Relaxed structures from a DFT study of the Σ55 (756)[11-2] symmetric tilt grain boundary in bcc Nb

They can include metastable forms and reference structures, such as a clean host or a free molecule. Learned potentials proposed many of the starting structures, and made any amorphous part.

One form of the boundary (Nb160), relaxed in r2SCAN:
160
Lattice="8.0917 0 0 -2.6972 14.1444 0 0 0 25.4149" pbc="T T T"
Nb 2.079 12.914 0.05
Nb 3.414 5.906 0.231
Nb -1.905 10.66 0.35
Nb -0.676 3.554 0.67
Nb 2.097 8.352 0.74
Nb 3.407 1.199 0.878
Nb 4.775 13.058 1.023
Nb 6.101 6.037 1.152
Nb 0.77 10.79 1.317
Nb 2.023 3.668 1.528
Nb 4.808 8.481 1.659
Nb 6.086 1.321 1.773
Nb -0.612 13.185 1.999
Nb 0.694 6.155 2.093
Nb 3.445 10.927 2.269
Nb 4.744 3.771 2.469
Nb -0.557 8.586 2.624
Nb 0.667 1.461 2.758
Nb 3.39 6.263 2.959
Nb 2.093 13.318 2.981
Nb -1.934 11.055 3.184
Nb -0.695 3.925 3.423
Nb 2.062 8.73 3.603
Nb 3.409 1.573 3.695
Nb 4.755 13.496 3.935
Nb 6.158 6.333 3.964
Nb 0.772 11.14 4.168
Nb 2.007 4.023 4.259
Nb 4.794 8.823 4.327
Nb 6.085 1.732 4.691
Nb -0.614 13.6 4.881
Nb 0.68 6.541 5.01
Nb 3.391 11.312 5.175
Nb 4.775 4.088 5.3
Nb -0.627 8.945 5.435
Nb 3.422 6.581 5.549
Nb 0.662 1.851 5.599
Nb 2.086 13.716 5.839
Nb -1.971 11.4 5.886
Nb -0.75 4.326 6.518
Nb 3.42 1.914 6.677
Nb 1.981 4.367 6.818
Nb 6.05 6.718 6.786
Nb 1.941 9.047 6.788
Nb 4.72 9.148 6.863
Nb 0.683 11.495 6.924
Nb 4.762 13.807 6.875
Nb 6.046 2.074 7.801
Nb -0.613 13.854 7.889
Nb 3.281 6.709 8.057
Nb 4.668 4.337 8.193
Nb 0.67 2.002 8.277
Nb -0.694 9.012 8.282
Nb 3.34 11.35 8.308
Nb -1.999 11.508 8.446
Nb 0.527 6.574 8.482
Nb 2.121 13.814 8.517
Nb 1.965 4.133 9.391
Nb 4.672 8.801 9.367
Nb 0.676 11.15 9.598
Nb 6.055 6.363 9.655
Nb 3.424 1.718 9.801
Nb 4.719 13.595 9.779
Nb 7.289 3.932 10.037
Nb 1.959 8.682 10.063
Nb 3.281 6.221 10.673
Nb -2.064 10.867 10.809
Nb 0.66 1.54 10.909
Nb 1.986 13.225 10.943
Nb 4.669 3.787 11.113
Nb -0.643 8.441 11.053
Nb 3.319 10.837 11.423
Nb -0.742 13.221 11.537
Nb 0.578 6.057 11.557
Nb 5.994 1.378 11.734
Nb 4.667 8.355 12.041
Nb 1.933 3.632 12.112
Nb 0.687 10.703 12.357
Nb 6.019 5.87 12.469
Nb 4.707 13.099 12.569
Nb 3.315 1.23 12.757
Nb 1.981 8.238 12.939
Nb 7.3 3.485 13.057
Nb 3.298 5.792 13.447
Nb 6.071 10.59 13.378
Nb 1.988 12.945 13.585
Nb 0.619 1.086 13.73
Nb -0.706 8.107 13.859
Nb 4.625 3.354 14.024
Nb 3.372 10.476 14.236
Nb 0.587 5.663 14.366
Nb -0.692 12.823 14.481
Nb 6.007 0.959 14.706
Nb 4.701 7.989 14.801
Nb 1.949 3.218 14.976
Nb 0.65 10.373 15.176
Nb 5.951 5.558 15.331
Nb 4.727 12.683 15.465
Nb 3.302 0.826 15.689
Nb 2.005 7.881 15.666
Nb 7.328 3.089 15.891
Nb 6.089 10.22 16.131
Nb 3.333 5.415 16.31
Nb 1.985 12.572 16.403
Nb 0.64 0.649 16.643
Nb -0.763 7.811 16.672
Nb 4.623 3.004 16.876
Nb 0.601 5.321 17.034
Nb 3.388 10.121 16.967
Nb -0.69 12.412 17.398
Nb 6.008 0.544 17.589
Nb 4.715 7.604 17.717
Nb 2.004 2.832 17.883
Nb 0.619 10.057 18.007
Nb 6.021 5.2 18.142
Nb 1.972 7.563 18.257
Nb 4.733 12.293 18.306
Nb 3.308 0.429 18.547
Nb 7.365 2.745 18.593
Nb 6.145 9.818 19.226
Nb 1.974 12.231 19.384
Nb 3.453 5.097 19.495
Nb -0.656 7.427 19.494
Nb 3.414 9.777 19.526
Nb 0.633 0.337 19.582
Nb 4.712 2.649 19.631
Nb 0.675 4.996 19.57
Nb -0.651 12.071 20.509
Nb 6.007 0.29 20.596
Nb 2.113 7.436 20.765
Nb 0.727 9.807 20.901
Nb 2.054 2.794 21.016
Nb 6.089 5.132 20.99
Nb 4.725 12.142 20.984
Nb 3.273 0.331 21.224
Nb 7.394 2.637 21.153
Nb 4.867 7.57 21.19
Nb 0.722 5.343 22.075
Nb 3.429 10.011 22.098
Nb 4.719 2.995 22.306
Nb -0.66 7.782 22.362
Nb 0.676 0.55 22.486
Nb 1.971 12.427 22.509
Nb -1.894 10.212 22.745
Nb 3.435 5.462 22.77
Nb 2.114 7.924 23.381
Nb 7.458 3.278 23.517
Nb 4.735 12.604 23.616
Nb 3.408 0.919 23.65
Nb 6.038 5.704 23.76
Nb 0.725 10.357 23.82
Nb 2.076 3.307 24.131
Nb 6.136 0.923 24.245
Nb 4.817 8.088 24.264
Nb -0.599 12.766 24.442
Nb 0.728 5.789 24.748
Nb 3.461 10.512 24.82
Nb 4.707 3.442 25.065
Nb -0.624 8.275 25.177
Nb 0.687 1.046 25.276

One form of the boundary (Nb84), relaxed in r2SCAN:
84
Lattice="8.0917 0 0 -1.3486 7.0722 0 0 0 26.669" pbc="T T T"
Nb 2.626 2.258 0.14
Nb 5.39 7.002 0.473
Nb 1.291 4.711 0.789
Nb 5.341 2.381 0.99
Nb 1.272 0.06 1.423
Nb 4.015 4.843 1.709
Nb -0.014 2.507 2.063
Nb 3.968 0.171 2.314
Nb 6.678 4.999 2.752
Nb 2.587 2.646 2.986
Nb 6.765 0.329 3.325
Nb 5.299 2.681 3.593
Nb 1.314 5.105 3.57
Nb 1.264 0.485 4.433
Nb 4.078 5.285 4.594
Nb -0.017 3.012 4.801
Nb 4.017 0.61 5.002
Nb 5.427 3.255 5.995
Nb 2.683 3.05 6.113
Nb 6.736 0.844 6.178
Nb 1.403 5.516 6.171
Nb 6.753 5.652 6.59
Nb 4.079 0.839 7.53
Nb -0.004 3.212 7.535
Nb 4.112 5.498 7.667
Nb 1.329 0.75 7.91
Nb 5.425 3.117 8.57
Nb 1.339 5.414 8.79
Nb 6.83 0.648 9.025
Nb 2.704 2.981 9.314
Nb 6.753 5.323 9.685
Nb 4.064 0.532 10.102
Nb 0.055 2.849 10.311
Nb 4.097 5.178 10.643
Nb 1.347 0.413 10.941
Nb 5.426 2.754 11.303
Nb 1.386 5.042 11.56
Nb 6.806 0.306 11.874
Nb 2.726 2.615 12.207
Nb 6.766 4.937 12.556
Nb 4.084 0.182 12.848
Nb 0.045 2.472 13.142
Nb 4.117 4.814 13.475
Nb 1.354 0.07 13.807
Nb 5.452 2.361 14.124
Nb 1.402 4.691 14.324
Nb 5.472 7.012 14.758
Nb 2.728 2.229 15.044
Nb 6.757 4.565 15.398
Nb 2.775 6.902 15.648
Nb 0.065 2.074 16.086
Nb 4.156 4.426 16.321
Nb -0.022 6.743 16.659
Nb 5.429 1.967 16.904
Nb 1.444 4.392 16.927
Nb 5.479 6.587 17.768
Nb 2.665 1.787 17.929
Nb 6.76 4.06 18.135
Nb 2.726 6.463 18.337
Nb 1.316 3.818 19.33
Nb 4.06 4.023 19.447
Nb 5.34 1.556 19.506
Nb 0.007 6.228 19.512
Nb -0.01 1.421 19.924
Nb 6.747 3.86 20.87
Nb 2.664 6.233 20.864
Nb 2.631 1.574 21.001
Nb 5.414 6.322 21.245
Nb 1.318 3.955 21.905
Nb 5.404 1.658 22.124
Nb -0.086 6.424 22.36
Nb 4.039 4.091 22.649
Nb -0.009 1.749 23.02
Nb 2.679 6.54 23.436
Nb 6.688 4.223 23.646
Nb 2.646 1.894 23.977
Nb 5.396 6.659 24.275
Nb 1.317 4.319 24.637
Nb 5.358 2.031 24.894
Nb -0.063 6.766 25.208
Nb 4.017 4.458 25.541
Nb -0.023 2.135 25.89
Nb 2.659 6.89 26.182
Nb 6.698 4.6 26.476

One form of the boundary (Nb154), relaxed in r2SCAN:
154
Lattice="9.4403 -7.0722 0 6.7431 7.0722 0 0 0 24.4754" pbc="T T T"
Nb 8.312 -2.714 0.223
Nb 2.901 1.979 0.374
Nb 10.982 2.053 0.441
Nb 15.074 -0.323 0.715
Nb 6.833 -0.237 0.664
Nb 9.536 4.467 0.835
Nb 11.018 -2.616 1.091
Nb 5.5 2.129 1.298
Nb 7.027 -4.94 1.424
Nb 1.519 -0.153 1.65
Nb 9.656 -0.196 1.7
Nb 5.592 -2.452 1.913
Nb 13.695 -2.507 1.974
Nb 8.186 2.248 2.128
Nb 9.633 -4.815 2.405
Nb 4.191 -0.007 2.643
Nb 12.395 -0.012 2.638
Nb 6.84 4.749 2.893
Nb 8.314 -2.418 3.022
Nb 11.061 2.331 3.176
Nb 2.88 2.421 3.283
Nb 6.92 0.081 3.424
Nb 9.595 4.732 3.431
Nb 15.022 0.154 3.729
Nb 10.921 -2.186 3.936
Nb 6.947 -4.519 4.318
Nb 5.534 2.602 4.314
Nb 1.568 0.29 4.437
Nb 9.649 0.135 4.503
Nb 5.584 -2.07 4.666
Nb 13.614 -2.081 4.682
Nb 8.319 2.624 4.762
Nb 9.398 -4.415 5.483
Nb 12.327 0.451 5.614
Nb 6.773 5.306 5.783
Nb 12.128 -4.053 5.949
Nb 8.243 -1.972 5.871
Nb 2.865 -1.838 5.881
Nb 6.905 0.501 6.026
Nb 10.937 2.749 5.957
Nb 4.09 0.752 6.284
Nb 10.749 -1.707 7.097
Nb 1.321 0.705 7.146
Nb 13.503 -1.515 7.177
Nb 8.024 3.106 7.238
Nb 6.694 -3.921 7.297
Nb 9.487 0.675 7.307
Nb 5.338 -1.574 7.352
Nb 5.272 3.115 7.54
Nb 14.77 0.911 7.763
Nb 2.49 -1.498 8.342
Nb 12.061 -4.01 8.549
Nb 6.541 0.816 8.583
Nb 8.007 -1.518 8.746
Nb 10.663 3.164 8.706
Nb 12.065 0.798 8.784
Nb 6.525 5.489 8.814
Nb 9.293 -3.925 9.01
Nb 3.843 0.709 9.333
Nb 13.336 -1.653 9.772
Nb 7.859 3.044 9.796
Nb 5.235 -1.701 10.026
Nb 1.088 0.696 10.027
Nb 9.335 0.658 10.14
Nb 6.681 -4.122 10.254
Nb 10.656 -1.714 10.448
Nb 5.157 2.964 10.545
Nb 2.443 -1.807 10.942
Nb 14.666 0.582 10.913
Nb 6.551 0.486 11.241
Nb 11.907 -4.172 11.308
Nb 10.656 2.791 11.411
Nb 8.028 -1.938 11.589
Nb 6.492 5.227 11.74
Nb 12.032 0.414 11.87
Nb 3.784 0.403 12.098
Nb 9.31 -4.328 12.182
Nb 7.871 2.714 12.461
Nb 13.282 -1.979 12.612
Nb 5.201 -2.053 12.679
Nb 9.35 0.237 12.902
Nb 1.11 0.323 12.953
Nb 6.648 -4.467 13.073
Nb 5.166 2.616 13.329
Nb 10.683 -2.129 13.536
Nb 9.156 4.94 13.661
Nb 6.527 0.196 13.938
Nb 14.664 0.153 13.888
Nb 2.489 2.507 14.212
Nb 10.592 2.452 14.151
Nb 7.997 -2.248 14.366
Nb 6.55 4.815 14.642
Nb 3.789 0.012 14.876
Nb 11.992 0.007 14.88
Nb 9.343 -4.749 15.131
Nb 7.87 2.418 15.259
Nb 5.122 -2.331 15.414
Nb 13.303 -2.421 15.521
Nb 6.589 -4.732 15.669
Nb 9.263 -0.081 15.662
Nb 1.162 -0.154 15.967
Nb 5.263 2.186 16.174
Nb 10.649 -2.602 16.552
Nb 9.237 4.519 16.556
Nb 14.615 -0.29 16.675
Nb 6.535 -0.135 16.741
Nb 2.569 2.081 16.92
Nb 10.6 2.07 16.904
Nb 7.865 -2.624 17
Nb 6.785 4.415 17.721
Nb 3.857 -0.451 17.852
Nb 9.41 -5.306 18.021
Nb 13.318 1.838 18.119
Nb 7.94 1.972 18.109
Nb 5.246 -2.749 18.195
Nb 4.055 4.053 18.187
Nb 9.279 -0.501 18.264
Nb 12.093 -0.752 18.521
Nb 5.434 1.707 19.335
Nb 14.863 -0.705 19.383
Nb 2.68 1.515 19.415
Nb 8.159 -3.106 19.476
Nb 6.697 -0.675 19.545
Nb 9.489 3.921 19.535
Nb 10.845 1.574 19.589
Nb 10.911 -3.115 19.778
Nb 1.413 -0.911 20.001
Nb 13.693 1.498 20.58
Nb 9.642 -0.816 20.821
Nb 4.123 4.01 20.787
Nb 5.52 -3.164 20.944
Nb 4.118 -0.798 21.021
Nb 8.177 1.518 20.983
Nb 9.658 -5.489 21.052
Nb 6.89 3.925 21.247
Nb 12.34 -0.709 21.571
Nb 8.325 -3.044 22.034
Nb 2.847 1.653 22.01
Nb 15.095 -0.696 22.264
Nb 10.948 1.701 22.264
Nb 6.848 -0.658 22.378
Nb 9.503 4.122 22.492
Nb 5.528 1.714 22.685
Nb 11.026 -2.964 22.783
Nb 1.518 -0.582 23.151
Nb 13.74 1.807 23.18
Nb 9.633 -0.486 23.478
Nb 4.277 4.172 23.546
Nb 5.528 -2.791 23.649
Nb 8.155 1.938 23.826
Nb 9.691 -5.227 23.978
Nb 4.151 -0.414 24.107
Nb 12.4 -0.403 24.336
Nb 6.874 4.328 24.419

One form of the boundary (Nb80), relaxed in r2SCAN:
80
Lattice="8.0917 0 0 -1.3486 7.0722 0 0 0 25.4057" pbc="T T T"
Nb 1.123 4.584 0.14
Nb 5.152 2.234 0.489
Nb -0.232 7.031 0.761
Nb 3.807 4.693 1.125
Nb -0.239 2.371 1.414
Nb 3.806 0.089 1.73
Nb 6.491 4.824 2.046
Nb 2.482 2.488 2.378
Nb 6.501 0.189 2.681
Nb 1.09 4.958 2.905
Nb 5.135 2.602 3.341
Nb 1.134 0.338 3.638
Nb 3.84 5.071 3.927
Nb -0.277 2.727 4.214
Nb 3.806 0.497 4.674
Nb 6.487 5.193 4.96
Nb 2.534 2.896 5.178
Nb 6.555 0.586 5.457
Nb 1.075 5.25 5.49
Nb 5.186 2.978 6.467
Nb 1.345 0.698 6.604
Nb 3.942 5.495 6.599
Nb -0.125 3.073 6.874
Nb 1.46 5.54 7.913
Nb 6.891 0.72 8.052
Nb 2.779 3.057 8.054
Nb 6.801 5.344 8.136
Nb 4.232 0.757 8.609
Nb 4.226 5.301 9.333
Nb 0.274 2.968 9.382
Nb 1.588 0.555 9.678
Nb 5.605 2.871 9.87
Nb 1.609 5.224 10.486
Nb 6.948 0.411 10.672
Nb 2.986 2.741 10.955
Nb 6.949 5.068 11.253
Nb 4.279 0.339 11.603
Nb 0.242 2.61 11.982
Nb 4.307 4.924 12.207
Nb 1.594 0.179 12.559
Nb 5.62 2.488 12.843
Nb 1.591 4.838 13.192
Nb 6.975 0.041 13.464
Nb 2.936 2.379 13.828
Nb 6.982 4.702 14.117
Nb 2.937 6.983 14.433
Nb 0.252 2.248 14.749
Nb 4.261 4.584 15.081
Nb 0.242 6.883 15.384
Nb 5.653 2.115 15.608
Nb 1.608 4.47 16.044
Nb 5.609 6.734 16.34
Nb 2.903 2.001 16.63
Nb 7.02 4.346 16.917
Nb 2.937 6.576 17.377
Nb 0.256 1.88 17.662
Nb 4.209 4.177 17.88
Nb 5.668 1.822 18.192
Nb 0.188 6.487 18.159
Nb 1.557 4.095 19.17
Nb 2.801 1.578 19.302
Nb 5.398 6.374 19.307
Nb 6.868 3.999 19.576
Nb 5.283 1.533 20.615
Nb -0.058 1.728 20.839
Nb 3.965 4.016 20.756
Nb -0.148 6.352 20.755
Nb 2.511 6.315 21.311
Nb 2.517 1.771 22.036
Nb 6.47 4.104 22.085
Nb 5.155 6.518 22.38
Nb 1.138 4.201 22.573
Nb 5.134 1.848 23.189
Nb -0.205 6.661 23.375
Nb 3.757 4.331 23.658
Nb -0.206 2.004 23.956
Nb 2.464 6.733 24.306
Nb 6.501 4.462 24.685
Nb 2.436 2.148 24.909
Nb 5.149 6.893 25.262

One form of the boundary (Nb86), relaxed in r2SCAN:
86
Lattice="8.0917 0 0 -1.3486 7.0722 0 0 0 27.3951" pbc="T T T"
Nb 4.004 4.28 0.168
Nb -0.018 1.968 0.483
Nb 2.685 6.717 0.791
Nb 6.702 4.421 1.086
Nb 2.628 2.078 1.425
Nb 5.381 6.884 1.723
Nb 1.332 4.486 2.077
Nb 5.342 2.254 2.346
Nb -0.024 6.95 2.647
Nb 3.985 4.742 3.027
Nb -0.037 2.35 3.389
Nb 4.022 0.033 3.646
Nb 6.683 4.827 3.879
Nb 2.519 2.275 4.292
Nb 6.683 0.353 4.598
Nb 1.678 4.764 4.928
Nb 5.187 2.76 4.986
Nb -0.286 6.672 5.513
Nb -0.316 3.67 6.24
Nb 4.462 5.489 6.169
Nb 4.079 0.703 6.361
Nb 1.401 1.516 7.027
Nb 5.467 3.374 7.556
Nb 1.374 5.86 7.634
Nb 6.809 1.024 7.722
Nb 2.738 3.523 8.023
Nb 6.771 5.837 8.43
Nb 4.024 1.1 8.988
Nb 0.057 3.428 9.142
Nb 4.081 5.718 9.294
Nb 1.339 0.962 9.807
Nb 5.429 3.301 10.171
Nb 1.371 5.6 10.419
Nb 6.794 0.817 10.683
Nb 2.716 3.19 11.045
Nb 6.751 5.475 11.334
Nb 4.071 0.706 11.692
Nb 0.033 3.039 11.985
Nb 4.078 5.365 12.289
Nb 1.359 0.585 12.6
Nb 5.415 2.929 12.931
Nb 1.387 5.218 13.222
Nb 6.772 0.486 13.519
Nb 2.739 2.793 13.866
Nb 6.761 5.104 14.18
Nb 4.058 0.355 14.488
Nb 0.041 2.652 14.784
Nb 4.115 4.994 15.122
Nb 1.362 0.188 15.421
Nb 5.411 2.586 15.774
Nb 1.401 4.819 16.044
Nb 6.768 0.123 16.345
Nb 2.758 2.33 16.725
Nb 6.78 4.722 17.087
Nb 2.721 7.039 17.344
Nb 0.061 2.245 17.577
Nb 4.224 4.797 17.989
Nb 0.06 6.719 18.295
Nb 5.065 2.308 18.626
Nb 1.556 4.312 18.684
Nb 7.029 0.4 19.21
Nb 2.281 1.583 19.866
Nb 7.059 3.402 19.938
Nb 2.664 6.369 20.059
Nb 5.342 5.557 20.725
Nb 5.369 1.212 21.332
Nb 1.276 3.698 21.254
Nb -0.066 6.049 21.42
Nb 4.005 3.549 21.72
Nb -0.028 1.235 22.127
Nb 2.719 5.972 22.686
Nb 6.686 3.644 22.84
Nb 2.663 1.354 22.991
Nb 5.404 6.11 23.505
Nb 1.314 3.771 23.868
Nb 5.372 1.473 24.117
Nb -0.051 6.256 24.381
Nb 4.027 3.882 24.742
Nb -0.008 1.598 25.031
Nb 2.672 6.366 25.39
Nb 6.71 4.034 25.682
Nb 2.665 1.708 25.986
Nb 5.384 6.488 26.297
Nb 1.328 4.144 26.629
Nb 5.357 1.855 26.92
Nb -0.029 6.586 27.217

The cleaved cell (Nb84), relaxed in r2SCAN:
84
Lattice="8.0917 0 0 -1.3486 7.0722 0 0 0 39.669" pbc="T T F"
Nb 1.606 5.52 6.788
Nb 2.925 3.151 7.287
Nb -0.923 5.348 7.495
Nb 4.303 0.617 7.827
Nb 0.28 2.98 7.966
Nb 4.304 5.259 8.336
Nb 1.648 0.543 8.598
Nb 5.665 2.854 8.899
Nb 1.626 5.162 9.366
Nb 7.041 0.391 9.461
Nb 2.947 2.722 9.911
Nb 7.032 5.022 10.166
Nb 4.324 0.298 10.522
Nb 0.238 2.563 10.763
Nb 4.341 4.924 11.145
Nb 1.569 0.148 11.458
Nb 5.675 2.44 11.749
Nb 1.605 4.779 12.075
Nb 6.999 0.038 12.375
Nb 2.942 2.342 12.686
Nb 6.965 4.647 13.006
Nb 2.963 7.009 13.33
Nb 0.235 2.182 13.616
Nb 4.295 4.542 13.946
Nb 0.203 6.868 14.284
Nb 5.634 2.095 14.589
Nb 1.599 4.398 14.817
Nb 5.638 6.744 15.246
Nb 2.895 1.943 15.552
Nb 6.934 4.265 15.829
Nb 2.963 6.631 16.135
Nb 0.221 1.769 16.592
Nb 4.287 4.161 16.868
Nb 0.149 6.445 17.077
Nb 5.562 1.696 17.384
Nb 1.605 4.096 17.402
Nb 5.582 6.378 18.369
Nb 2.677 1.58 18.516
Nb 6.826 3.853 18.501
Nb 2.801 6.28 18.789
Nb 1.205 3.812 19.83
Nb 5.214 1.563 19.977
Nb 3.966 4.01 20.02
Nb -0.108 6.295 19.961
Nb -0.216 1.522 20.521
Nb 6.537 4.055 21.239
Nb 2.386 6.377 21.302
Nb 2.424 1.725 21.599
Nb 5.155 6.478 21.766
Nb 1.051 4.132 22.404
Nb 5.159 1.863 22.579
Nb -0.324 6.607 22.866
Nb 3.809 4.276 23.137
Nb -0.266 1.944 23.517
Nb 2.428 6.735 23.888
Nb 6.44 4.435 24.105
Nb 2.42 2.097 24.474
Nb 5.145 6.865 24.754
Nb 1.074 4.535 25.131
Nb 5.132 2.247 25.367
Nb -0.294 6.992 25.747
Nb 3.799 4.675 26.023
Nb -0.264 2.367 26.372
Nb 3.79 0.034 26.663
Nb 6.467 4.805 26.987
Nb 2.449 2.481 27.268
Nb 6.491 0.176 27.606
Nb 1.121 4.896 27.921
Nb 5.107 2.621 28.217
Nb 1.131 0.298 28.544
Nb 3.774 5.029 28.888
Nb -0.229 2.756 29.158
Nb 3.827 0.408 29.498
Nb 6.477 5.18 29.773
Nb 2.486 2.844 30.191
Nb 6.504 0.553 30.316
Nb 1.112 5.302 30.755
Nb 5.175 3.007 31.076
Nb 1.096 0.638 31.333
Nb 3.801 5.441 31.705
Nb -0.245 3.079 31.844
Nb 3.948 0.737 32.172
Nb 6.443 5.609 32.393
Nb 6.488 0.899 32.881

The cleaved cell (Nb84), relaxed in r2SCAN:
84
Lattice="8.0917 0 0 -1.3486 7.0722 0 0 0 39.669" pbc="T T F"
Nb 4.299 5.665 6.937
Nb 5.595 3.299 7.426
Nb 1.755 5.504 7.649
Nb 7.004 0.77 7.97
Nb 2.955 3.134 8.118
Nb 6.99 5.403 8.484
Nb 4.331 0.698 8.74
Nb 0.264 2.997 9.062
Nb 4.311 5.314 9.507
Nb 1.635 0.533 9.615
Nb 5.631 2.874 10.047
Nb 1.632 5.175 10.319
Nb 7.016 0.449 10.654
Nb 2.926 2.719 10.925
Nb 7.028 5.068 11.287
Nb 4.261 0.312 11.602
Nb 0.268 2.594 11.885
Nb 4.296 4.942 12.226
Nb 1.593 0.178 12.554
Nb 5.629 2.496 12.831
Nb 1.593 4.804 13.136
Nb 6.979 0.084 13.441
Nb 2.931 2.367 13.777
Nb 6.946 4.702 14.1
Nb 2.947 7.03 14.427
Nb 0.218 2.232 14.696
Nb 4.286 4.569 15.058
Nb 0.19 6.902 15.366
Nb 5.616 2.134 15.689
Nb 1.587 4.434 15.892
Nb 5.625 6.794 16.353
Nb 2.88 1.978 16.642
Nb 6.922 4.308 16.912
Nb 2.948 6.667 17.225
Nb 0.205 1.822 17.678
Nb 4.263 4.202 17.977
Nb 0.127 6.491 18.156
Nb 5.551 1.738 18.464
Nb 1.587 4.14 18.469
Nb 5.547 6.436 19.478
Nb 2.641 1.645 19.607
Nb 6.793 3.92 19.591
Nb 2.762 6.346 19.877
Nb 1.15 3.899 20.898
Nb -0.153 6.387 21.045
Nb 5.172 1.647 21.057
Nb 3.906 4.09 21.14
Nb -0.26 1.615 21.619
Nb 6.493 4.147 22.332
Nb 2.345 6.471 22.389
Nb 2.391 1.816 22.684
Nb 5.115 6.569 22.855
Nb 1.033 4.221 23.479
Nb 5.126 1.954 23.666
Nb -0.361 6.699 23.942
Nb 3.778 4.373 24.233
Nb -0.292 2.037 24.599
Nb 2.407 6.83 24.988
Nb 6.423 4.527 25.198
Nb 2.394 2.2 25.57
Nb 5.131 6.962 25.86
Nb 1.051 4.631 26.217
Nb 5.111 2.338 26.46
Nb 1.047 0.006 26.826
Nb 3.782 4.764 27.123
Nb -0.284 2.439 27.454
Nb 3.784 0.119 27.737
Nb 6.471 4.888 28.047
Nb 2.457 2.542 28.367
Nb 6.471 0.242 28.697
Nb 1.083 5.015 29.002
Nb 5.126 2.681 29.312
Nb 1.094 0.381 29.627
Nb 3.82 5.107 29.91
Nb -0.266 2.787 30.19
Nb 3.806 0.44 30.639
Nb 6.517 5.227 30.961
Nb 2.431 2.971 31.188
Nb 6.503 0.65 31.48
Nb 1.115 5.328 31.758
Nb 5.132 2.991 32.064
Nb 1.075 0.714 32.251
Nb 3.915 5.366 32.466
Nb -0.251 3.14 32.732

The cleaved cell (Nb84), relaxed in r2SCAN under constraints:
84
Lattice="8.0917 0 0 -1.3486 7.0722 0 0 0 39.669" pbc="T T F"
Nb 1.411 5.789 6.793
Nb 2.72 3.411 7.291
Nb 6.966 5.62 7.501
Nb 4.11 0.882 7.836
Nb 0.077 3.25 7.97
Nb 4.101 5.52 8.335
Nb 1.449 0.816 8.6
Nb 5.466 3.122 8.906
Nb 1.426 5.429 9.369
Nb 6.837 0.656 9.461
Nb 2.746 2.987 9.917
Nb 6.827 5.297 10.166
Nb 4.123 0.56 10.532
Nb 0.032 2.835 10.771
Nb 4.142 5.185 11.151
Nb 1.361 0.422 11.449
Nb 5.474 2.704 11.76
Nb 1.397 5.048 12.071
Nb 6.799 0.311 12.383
Nb 2.746 2.606 12.691
Nb 6.768 4.924 13.007
Nb 4.084 0.182 13.329
Nb 0.045 2.472 13.623
Nb 4.117 4.814 13.956
Nb 1.354 0.07 14.288
Nb 5.452 2.361 14.605
Nb 1.402 4.691 14.805
Nb 5.472 7.012 15.239
Nb 2.728 2.229 15.525
Nb 6.757 4.565 15.879
Nb 2.775 6.902 16.129
Nb 0.065 2.074 16.568
Nb 4.156 4.426 16.802
Nb -0.022 6.743 17.141
Nb 5.429 1.967 17.385
Nb 1.444 4.392 17.409
Nb 5.479 6.587 18.249
Nb 2.665 1.787 18.41
Nb 6.76 4.06 18.617
Nb 2.726 6.463 18.818
Nb 1.316 3.818 19.811
Nb 4.06 4.023 19.929
Nb 5.34 1.556 19.987
Nb 0.007 6.228 19.993
Nb -0.01 1.421 20.405
Nb 2.664 6.233 21.345
Nb 6.747 3.86 21.351
Nb 2.631 1.574 21.483
Nb 5.414 6.322 21.726
Nb 1.318 3.955 22.386
Nb 5.404 1.658 22.605
Nb -0.086 6.424 22.841
Nb 4.039 4.091 23.13
Nb -0.009 1.749 23.501
Nb 2.679 6.54 23.917
Nb 6.688 4.223 24.127
Nb 2.646 1.894 24.459
Nb 5.396 6.659 24.757
Nb 1.317 4.319 25.118
Nb 5.358 2.031 25.375
Nb -0.063 6.766 25.69
Nb 4.017 4.458 26.023
Nb -0.023 2.135 26.371
Nb 2.67 6.892 26.67
Nb 6.703 4.578 26.967
Nb 2.675 2.259 27.272
Nb 5.38 7.027 27.603
Nb 1.353 4.675 27.919
Nb 5.341 2.395 28.205
Nb 1.364 0.075 28.529
Nb 4.008 4.811 28.883
Nb 0.007 2.536 29.151
Nb 4.059 0.19 29.496
Nb 6.713 4.959 29.763
Nb 2.717 2.621 30.187
Nb 6.742 0.334 30.306
Nb 1.344 5.082 30.748
Nb 5.411 2.789 31.068
Nb 1.327 0.417 31.332
Nb 4.039 5.227 31.694
Nb -0.013 2.862 31.841
Nb 4.185 0.523 32.167
Nb 6.677 5.39 32.388
Nb 6.725 0.688 32.876
